Relaxed structures from a DFT study of the etch step *RuO2 + *O → RuO3(g) (the Ru is an adatom, and takes O from the terrace) on Ru(0001) with 1.0 O per nm² on its terrace

They can include metastable forms and reference structures, such as a clean host or a free molecule. Learned potentials proposed many of the starting structures, and made any amorphous part.

A slab (3 O and 65 Ru atoms), relaxed in r2SCAN+rVV10 with the first 32 atoms held:
68
Lattice="10.788 0 0 -5.394 9.3427 0 0 0 20" pbc="T T F"
Ru 0 1.557 6
Ru 2.697 1.557 6
Ru 5.394 1.557 6
Ru 8.091 1.557 6
Ru -1.348 3.893 6
Ru 1.349 3.893 6
Ru 4.046 3.893 6
Ru 6.743 3.893 6
Ru -2.697 6.229 6
Ru 0 6.229 6
Ru 2.697 6.229 6
Ru 5.394 6.229 6
Ru -4.045 8.564 6
Ru -1.348 8.564 6
Ru 1.349 8.564 6
Ru 4.046 8.564 6
Ru 1.349 0.779 8.126
Ru 4.045 0.779 8.126
Ru 6.743 0.779 8.126
Ru 9.44 0.779 8.126
Ru 0 3.114 8.126
Ru 2.697 3.114 8.126
Ru 5.394 3.114 8.126
Ru 8.091 3.114 8.126
Ru -1.348 5.45 8.126
Ru 1.349 5.45 8.126
Ru 4.046 5.45 8.126
Ru 6.743 5.45 8.126
Ru -2.697 7.786 8.126
Ru 0 7.786 8.126
Ru 2.697 7.786 8.126
Ru 5.394 7.786 8.126
Ru 0.015 1.566 10.246
Ru 2.681 1.567 10.245
Ru -1.342 3.893 10.244
Ru 4.034 3.893 10.245
Ru -0.04 6.257 10.243
Ru 2.732 6.256 10.242
Ru 1.346 8.563 10.206
Ru 5.393 1.559 10.258
Ru 8.086 1.558 10.259
Ru 1.345 3.875 10.251
Ru 6.74 3.906 10.268
Ru -2.702 6.233 10.251
Ru 5.394 6.233 10.251
Ru -4.048 8.556 10.258
Ru -1.349 8.565 10.258
Ru 4.039 8.564 10.258
Ru 1.347 0.762 12.292
Ru 3.989 0.818 12.293
Ru 9.489 0.817 12.291
Ru 5.421 3.069 12.296
Ru 8.058 3.071 12.294
Ru 6.741 5.454 12.302
Ru 1.345 5.585 12.251
Ru -2.669 7.781 12.303
Ru 5.361 7.78 12.302
Ru 6.738 0.865 12.355
Ru -0.1 3.069 12.44
Ru 2.793 3.068 12.444
Ru -1.328 5.459 12.414
Ru 4.02 5.464 12.412
Ru -0.098 7.758 12.363
Ru 2.79 7.757 12.363
O 1.346 8.574 13.459
O -0.668 4.245 13.97
O 3.357 4.251 13.968
Ru 1.343 4.247 14.089

A slab (3 O and 65 Ru atoms), relaxed in r2SCAN+rVV10 with the first 32 atoms held:
68
Lattice="10.788 0 0 -5.394 9.3427 0 0 0 20" pbc="T T F"
Ru 0 1.557 6
Ru 2.697 1.557 6
Ru 5.394 1.557 6
Ru 8.091 1.557 6
Ru -1.348 3.893 6
Ru 1.349 3.893 6
Ru 4.046 3.893 6
Ru 6.743 3.893 6
Ru -2.697 6.229 6
Ru 0 6.229 6
Ru 2.697 6.229 6
Ru 5.394 6.229 6
Ru -4.045 8.564 6
Ru -1.348 8.564 6
Ru 1.349 8.564 6
Ru 4.046 8.564 6
Ru 1.349 0.779 8.126
Ru 4.045 0.779 8.126
Ru 6.743 0.779 8.126
Ru 9.44 0.779 8.126
Ru 0 3.114 8.126
Ru 2.697 3.114 8.126
Ru 5.394 3.114 8.126
Ru 8.091 3.114 8.126
Ru -1.348 5.45 8.126
Ru 1.349 5.45 8.126
Ru 4.046 5.45 8.126
Ru 6.743 5.45 8.126
Ru -2.697 7.786 8.126
Ru 0 7.786 8.126
Ru 2.697 7.786 8.126
Ru 5.394 7.786 8.126
Ru 8.084 1.554 10.243
Ru -1.346 3.878 10.247
Ru 1.32 3.906 10.187
Ru 6.765 3.918 10.199
Ru 5.384 1.543 10.258
Ru -0.007 1.561 10.257
Ru 2.71 1.551 10.266
Ru 4.038 3.882 10.283
Ru -2.702 6.243 10.26
Ru 0 6.232 10.267
Ru 2.706 6.216 10.29
Ru 5.379 6.227 10.256
Ru -4.05 8.549 10.256
Ru -1.354 8.583 10.259
Ru 1.346 8.553 10.256
Ru 4.041 8.559 10.256
Ru 1.314 0.712 12.3
Ru 6.784 0.749 12.3
Ru 9.44 0.815 12.298
Ru -0.083 3.083 12.35
Ru 2.515 3.077 12.325
Ru 5.601 3.07 12.299
Ru 8.075 3.116 12.287
Ru -1.403 5.458 12.288
Ru 6.765 5.481 12.285
Ru -2.693 7.802 12.3
Ru 0.002 7.776 12.301
Ru 2.689 7.761 12.316
Ru 5.371 7.791 12.305
Ru 1.306 5.571 12.375
Ru 4.009 0.823 12.485
Ru 4.082 5.467 12.477
O 1.189 3.997 13.55
Ru 4.146 3.154 14.085
O 4.049 1.328 14.402
O 4.071 4.976 14.39

A slab (3 O and 65 Ru atoms, net moment 0.9 μB), relaxed in r2SCAN+rVV10 with the first 32 atoms held:
68
Lattice="10.788 0 0 -5.394 9.3427 0 0 0 22.5" pbc="T T F"
Ru 0 1.557 6
Ru 2.697 1.557 6
Ru 5.394 1.557 6
Ru 8.091 1.557 6
Ru -1.348 3.893 6
Ru 1.349 3.893 6
Ru 4.046 3.893 6
Ru 6.743 3.893 6
Ru -2.697 6.229 6
Ru 0 6.229 6
Ru 2.697 6.229 6
Ru 5.394 6.229 6
Ru -4.045 8.564 6
Ru -1.348 8.564 6
Ru 1.349 8.564 6
Ru 4.046 8.564 6
Ru 1.349 0.779 8.126
Ru 4.045 0.779 8.126
Ru 6.743 0.779 8.126
Ru 9.44 0.779 8.126
Ru 0 3.114 8.126
Ru 2.697 3.114 8.126
Ru 5.394 3.114 8.126
Ru 8.091 3.114 8.126
Ru -1.348 5.45 8.126
Ru 1.349 5.45 8.126
Ru 4.046 5.45 8.126
Ru 6.743 5.45 8.126
Ru -2.697 7.786 8.126
Ru 0 7.786 8.126
Ru 2.697 7.786 8.126
Ru 5.394 7.786 8.126
Ru 0.014 1.566 10.247
Ru 2.681 1.567 10.246
Ru -1.343 3.893 10.244
Ru 1.345 3.872 10.246
Ru 4.034 3.893 10.245
Ru -0.04 6.259 10.241
Ru 2.732 6.258 10.24
Ru 1.346 8.563 10.207
Ru 5.392 1.559 10.259
Ru 8.087 1.558 10.259
Ru 6.74 3.907 10.268
Ru -2.702 6.232 10.253
Ru 5.394 6.232 10.253
Ru -4.048 8.557 10.259
Ru -1.349 8.565 10.259
Ru 4.039 8.563 10.259
Ru 1.345 5.57 12.235
Ru 1.347 0.762 12.293
Ru 3.99 0.817 12.293
Ru 9.488 0.815 12.291
Ru 5.42 3.07 12.296
Ru 8.059 3.073 12.295
Ru 6.741 5.455 12.302
Ru -2.67 7.781 12.304
Ru 5.362 7.781 12.303
Ru 6.738 0.867 12.355
Ru -0.097 3.074 12.437
Ru 2.79 3.072 12.441
Ru -1.322 5.459 12.414
Ru 4.014 5.463 12.413
Ru -0.097 7.757 12.362
Ru 2.789 7.756 12.363
O 1.346 8.574 13.457
O -0.661 4.247 13.978
O 3.348 4.253 13.977
Ru 1.343 4.23 14.114

A molecule (3 O and 1 Ru atoms), relaxed in r2SCAN+rVV10:
4
pbc="F F F"
Ru 0.001 0.001 -0.005
O 1.475 -0.799 -0.058
O -1.429 -0.867 -0.138
O -0.046 1.665 0.2

A slab (3 O and 65 Ru atoms), relaxed in r2SCAN+rVV10 with the first 32 atoms held:
68
Lattice="10.788 0 0 -5.394 9.3427 0 0 0 22.5" pbc="T T F"
Ru 0 1.557 6
Ru 2.697 1.557 6
Ru 5.394 1.557 6
Ru 8.091 1.557 6
Ru -1.348 3.893 6
Ru 1.349 3.893 6
Ru 4.046 3.893 6
Ru 6.743 3.893 6
Ru -2.697 6.229 6
Ru 0 6.229 6
Ru 2.697 6.229 6
Ru 5.394 6.229 6
Ru -4.045 8.564 6
Ru -1.348 8.564 6
Ru 1.349 8.564 6
Ru 4.046 8.564 6
Ru 1.349 0.779 8.126
Ru 4.045 0.779 8.126
Ru 6.743 0.779 8.126
Ru 9.44 0.779 8.126
Ru 0 3.114 8.126
Ru 2.697 3.114 8.126
Ru 5.394 3.114 8.126
Ru 8.091 3.114 8.126
Ru -1.348 5.45 8.126
Ru 1.349 5.45 8.126
Ru 4.046 5.45 8.126
Ru 6.743 5.45 8.126
Ru -2.697 7.786 8.126
Ru 0 7.786 8.126
Ru 2.697 7.786 8.126
Ru 5.394 7.786 8.126
Ru 5.391 1.559 10.24
Ru 8.089 1.558 10.24
Ru 1.345 3.895 10.244
Ru 1.347 8.565 10.24
Ru -0.004 1.57 10.261
Ru 2.698 1.571 10.26
Ru -1.341 3.886 10.261
Ru 4.034 3.885 10.26
Ru 6.74 3.891 10.262
Ru -2.703 6.232 10.253
Ru 0.01 6.226 10.261
Ru 2.684 6.226 10.261
Ru 5.396 6.233 10.253
Ru -4.048 8.56 10.253
Ru -1.348 8.567 10.262
Ru 4.04 8.567 10.262
Ru 1.346 0.718 12.291
Ru 4.055 0.757 12.295
Ru 6.739 0.781 12.3
Ru 9.423 0.756 12.295
Ru 5.418 3.117 12.295
Ru 8.06 3.116 12.294
Ru 6.739 5.444 12.295
Ru -1.405 5.483 12.292
Ru 4.096 5.483 12.291
Ru -2.693 7.791 12.295
Ru -0.018 7.811 12.295
Ru 2.709 7.811 12.295
Ru 5.385 7.791 12.296
Ru -0.12 3.049 12.392
Ru 2.813 3.048 12.393
Ru 1.345 5.587 12.391
Ru 1.345 3.896 14.316
O -0.216 2.992 14.386
O 2.905 2.99 14.387
O 1.34 5.7 14.385

A slab (3 O and 65 Ru atoms), relaxed in r2SCAN+rVV10 with the first 32 atoms held:
68
Lattice="10.788 0 0 -5.394 9.3427 0 0 0 22.5" pbc="T T F"
Ru 0 1.557 6
Ru 2.697 1.557 6
Ru 5.394 1.557 6
Ru 8.091 1.557 6
Ru -1.348 3.893 6
Ru 1.349 3.893 6
Ru 4.046 3.893 6
Ru 6.743 3.893 6
Ru -2.697 6.229 6
Ru 0 6.229 6
Ru 2.697 6.229 6
Ru 5.394 6.229 6
Ru -4.045 8.564 6
Ru -1.348 8.564 6
Ru 1.349 8.564 6
Ru 4.046 8.564 6
Ru 1.349 0.779 8.126
Ru 4.045 0.779 8.126
Ru 6.743 0.779 8.126
Ru 9.44 0.779 8.126
Ru 0 3.114 8.126
Ru 2.697 3.114 8.126
Ru 5.394 3.114 8.126
Ru 8.091 3.114 8.126
Ru -1.348 5.45 8.126
Ru 1.349 5.45 8.126
Ru 4.046 5.45 8.126
Ru 6.743 5.45 8.126
Ru -2.697 7.786 8.126
Ru 0 7.786 8.126
Ru 2.697 7.786 8.126
Ru 5.394 7.786 8.126
Ru 8.093 1.558 10.238
Ru 1.343 3.889 10.21
Ru 4.045 8.565 10.245
Ru -0.001 1.569 10.259
Ru 2.696 1.574 10.261
Ru 5.4 1.563 10.256
Ru -1.341 3.886 10.268
Ru 4.033 3.886 10.263
Ru 6.731 3.89 10.258
Ru -2.709 6.239 10.257
Ru -0.003 6.234 10.26
Ru 2.699 6.224 10.278
Ru 5.387 6.227 10.263
Ru -4.05 8.561 10.255
Ru -1.354 8.567 10.251
Ru 1.351 8.566 10.262
Ru 1.36 0.745 12.298
Ru 4.021 0.764 12.297
Ru 6.76 0.752 12.293
Ru 9.455 0.806 12.3
Ru 8.138 3.124 12.294
Ru -1.399 5.476 12.29
Ru 6.779 5.473 12.295
Ru -2.704 7.802 12.299
Ru 0.006 7.78 12.295
Ru 2.659 7.788 12.303
Ru 5.407 7.825 12.299
Ru 5.52 3.028 12.378
Ru -0.073 3.074 12.365
Ru 2.691 3.067 12.407
Ru 1.309 5.561 12.357
Ru 4.061 5.577 12.405
O 1.251 3.954 13.514
Ru 4.209 3.906 14.275
O 5.638 2.817 14.381
O 3.834 5.661 14.396

A slab (3 O and 65 Ru atoms), relaxed in r2SCAN+rVV10 with the first 32 atoms held:
68
Lattice="10.788 0 0 -5.394 9.3427 0 0 0 22.5" pbc="T T F"
Ru 0 1.557 6
Ru 2.697 1.557 6
Ru 5.394 1.557 6
Ru 8.091 1.557 6
Ru -1.348 3.893 6
Ru 1.349 3.893 6
Ru 4.046 3.893 6
Ru 6.743 3.893 6
Ru -2.697 6.229 6
Ru 0 6.229 6
Ru 2.697 6.229 6
Ru 5.394 6.229 6
Ru -4.045 8.564 6
Ru -1.348 8.564 6
Ru 1.349 8.564 6
Ru 4.046 8.564 6
Ru 1.349 0.779 8.126
Ru 4.045 0.779 8.126
Ru 6.743 0.779 8.126
Ru 9.44 0.779 8.126
Ru 0 3.114 8.126
Ru 2.697 3.114 8.126
Ru 5.394 3.114 8.126
Ru 8.091 3.114 8.126
Ru -1.348 5.45 8.126
Ru 1.349 5.45 8.126
Ru 4.046 5.45 8.126
Ru 6.743 5.45 8.126
Ru -2.697 7.786 8.126
Ru 0 7.786 8.126
Ru 2.697 7.786 8.126
Ru 5.394 7.786 8.126
Ru 5.39 1.557 10.244
Ru 8.086 1.555 10.238
Ru 2.691 6.236 10.21
Ru -0.001 1.569 10.26
Ru 2.696 1.564 10.263
Ru -1.351 3.885 10.256
Ru 1.341 3.908 10.264
Ru 4.036 3.892 10.277
Ru 6.736 3.891 10.262
Ru -2.698 6.231 10.251
Ru 0.01 6.222 10.261
Ru 5.395 6.229 10.259
Ru -4.037 8.57 10.257
Ru -1.356 8.57 10.254
Ru 1.355 8.56 10.259
Ru 4.03 8.561 10.268
Ru 1.345 0.737 12.295
Ru 4.068 0.748 12.299
Ru 9.418 0.733 12.294
Ru 6.751 0.751 12.301
Ru 5.407 3.145 12.303
Ru 8.052 3.113 12.293
Ru 6.728 5.448 12.295
Ru -1.356 5.479 12.298
Ru -2.685 7.783 12.298
Ru -0.041 7.793 12.297
Ru 5.434 7.817 12.29
Ru 2.792 3.037 12.406
Ru -0.143 3.051 12.379
Ru 4.156 5.428 12.356
Ru 1.304 5.48 12.406
Ru 2.692 7.867 12.365
O 2.792 6.28 13.515
Ru 1.272 3.746 14.277
O -0.384 3.051 14.382
O 2.979 3.195 14.397
